Relaxed structures: P63/mmc Ru(10-11) on I41/amd SrCu2O2(100)

4 cells of Ru(10-11) on 1 of SrCu2O2(100), with [1-210] along [010]; the film is strained by +1.1% and +0.4% in the plane and −0.4% along its normal. The learned potential PET-MAD placed the film on the substrate, for up to three pairs of terminations. DFT then relaxed up to 6 Å on each side of the interface, with the rest of the substrate held and the rest of the film rigid, and the same atoms of each slab alone.

The interface (Cu28O28Ru48Sr14), relaxed in r2SCAN+rVV10:
118
Lattice="5.4182 0 0 0 9.8326 0 0 0 43.2" pbc="T T F"
Cu 5.415 0.547 6.766
O 5.417 2.386 7.224
Sr 2.707 2.336 7.349
Sr 0.001 4.889 7.326
Cu 1.364 8.477 7.292
Cu 4.051 8.473 7.295
O 2.704 4.696 7.361
O 0 7.284 7.469
O 2.708 9.695 7.472
Cu 2.71 5.971 8.639
Cu 0 1.541 8.934
O 2.71 2.389 10.025
Cu 1.355 3.643 10.017
Cu 4.063 3.644 10.018
O 2.712 7.276 9.96
Sr 5.417 7.349 10.017
Sr 2.709 9.758 10.042
O 5.416 0.026 10.069
O 0 4.889 10.053
Cu 2.71 6.097 11.361
Cu 0.001 1.19 11.459
O 2.709 0.013 12.756
O 0 2.471 12.756
Sr 2.709 2.458 12.756
Sr 0 4.916 12.756
O 2.709 4.903 12.756
O 0 7.361 12.756
Cu 1.355 8.604 12.756
Cu 4.064 8.604 12.756
Cu 0 1.229 14.111
Cu 2.709 6.145 14.111
Sr 2.709 0 15.465
O 2.709 2.445 15.465
Cu 1.355 3.687 15.465
Cu 4.064 3.687 15.465
O 0 4.929 15.465
Sr 0 7.374 15.465
O 2.709 7.388 15.465
O 0 9.819 15.465
Cu 0 1.229 16.82
Cu 2.709 6.145 16.82
O 2.709 0.013 18.174
O 0 2.471 18.174
Sr 2.709 2.458 18.174
Sr 0 4.916 18.174
O 2.709 4.903 18.174
O 0 7.361 18.174
Cu 1.355 8.604 18.174
Cu 4.064 8.604 18.174
Cu 0.001 1.135 19.427
Cu 2.711 5.993 19.683
O 0.003 9.695 20.748
O 2.711 2.41 20.756
Cu 1.362 3.663 20.826
Cu 4.059 3.665 20.825
Sr 2.712 9.699 20.786
O 0.002 4.891 20.878
Sr 0.003 7.314 21.018
O 2.712 7.185 21.104
Cu 0.005 1.195 21.993
Cu 2.715 6.18 22.66
O 0.006 2.513 23.236
O 2.719 9.81 23.193
Sr 2.716 2.414 23.347
Sr 0.006 4.934 23.588
O 0.01 7.428 23.782
Cu 1.387 8.735 23.896
Cu 4.051 8.736 23.896
O 2.719 4.923 23.994
Cu 0.01 1.139 24.553
Ru 0.011 7.48 25.989
Ru 2.721 7.596 26.076
Ru 1.375 2.654 26.176
Ru 4.066 2.654 26.176
Ru 2.721 4.891 26.159
Ru 1.355 9.806 26.389
Ru 4.086 9.806 26.39
Ru 0.012 4.842 26.491
Ru 1.404 6.426 27.986
Ru 4.038 6.426 27.986
Ru 0.012 1.477 28.058
Ru 2.721 1.5 28.055
Ru 0.012 8.671 28.33
Ru 1.396 3.784 28.417
Ru 4.045 3.784 28.416
Ru 2.721 8.68 28.367
Ru 1.363 0.331 30.094
Ru 4.079 0.331 30.095
Ru 0.012 5.263 30.087
Ru 2.721 5.26 30.098
Ru 0.012 2.611 30.441
Ru 2.721 2.592 30.447
Ru 1.365 7.519 30.423
Ru 4.077 7.519 30.423
Ru 1.367 4.105 32.116
Ru 4.076 4.105 32.116
Ru 0.012 9.021 32.116
Ru 2.721 9.021 32.116
Ru 1.367 1.455 32.453
Ru 4.076 1.455 32.453
Ru 0.012 6.372 32.453
Ru 2.721 6.372 32.453
Ru 0.012 2.952 34.193
Ru 2.721 2.952 34.193
Ru 1.367 7.869 34.193
Ru 4.076 7.869 34.193
Ru 0.01 0.298 34.502
Ru 2.72 0.298 34.502
Ru 1.365 5.214 34.502
Ru 4.074 5.214 34.502
Ru 1.367 1.875 36.156
Ru 4.076 1.875 36.156
Ru 0.012 6.791 36.156
Ru 2.721 6.791 36.156
Ru 0.011 4.105 36.443
Ru 2.72 4.105 36.443
Ru 1.366 9.022 36.443
Ru 4.075 9.022 36.443

The strained slab of P63/mmc Ru(10-11) alone (Ru48), relaxed in r2SCAN+rVV10:
48
Lattice="5.4182 0 0 0 9.8326 0 0 0 24" pbc="T T F"
Ru 1.373 2.701 6.84
Ru 4.082 2.701 6.84
Ru 0.018 7.617 6.84
Ru 2.727 7.617 6.84
Ru 1.373 0.01 7.128
Ru 4.082 0.01 7.128
Ru 0.018 4.926 7.128
Ru 2.727 4.926 7.128
Ru 0.018 1.57 8.758
Ru 2.727 1.57 8.758
Ru 1.373 6.487 8.758
Ru 4.082 6.487 8.758
Ru 1.373 3.829 9.078
Ru 4.082 3.829 9.078
Ru 0.018 8.746 9.078
Ru 2.727 8.746 9.078
Ru 1.373 0.397 10.817
Ru 4.082 0.397 10.818
Ru 0.018 5.313 10.817
Ru 2.727 5.313 10.818
Ru 0.018 2.66 11.16
Ru 2.727 2.66 11.16
Ru 1.373 7.576 11.16
Ru 4.082 7.577 11.16
Ru 1.373 4.16 12.838
Ru 4.082 4.16 12.838
Ru 0.018 9.077 12.838
Ru 2.727 9.077 12.838
Ru 1.373 1.51 13.175
Ru 4.082 1.51 13.175
Ru 0.018 6.427 13.175
Ru 2.727 6.427 13.175
Ru 0.018 3.007 14.915
Ru 2.727 3.007 14.915
Ru 1.373 7.924 14.915
Ru 4.082 7.924 14.915
Ru 0.016 0.353 15.224
Ru 2.725 0.353 15.224
Ru 1.371 5.269 15.224
Ru 4.08 5.269 15.224
Ru 1.373 1.93 16.878
Ru 4.082 1.93 16.878
Ru 0.018 6.846 16.878
Ru 2.727 6.846 16.878
Ru 0.017 4.16 17.165
Ru 2.726 4.16 17.165
Ru 1.372 9.077 17.165
Ru 4.081 9.077 17.165
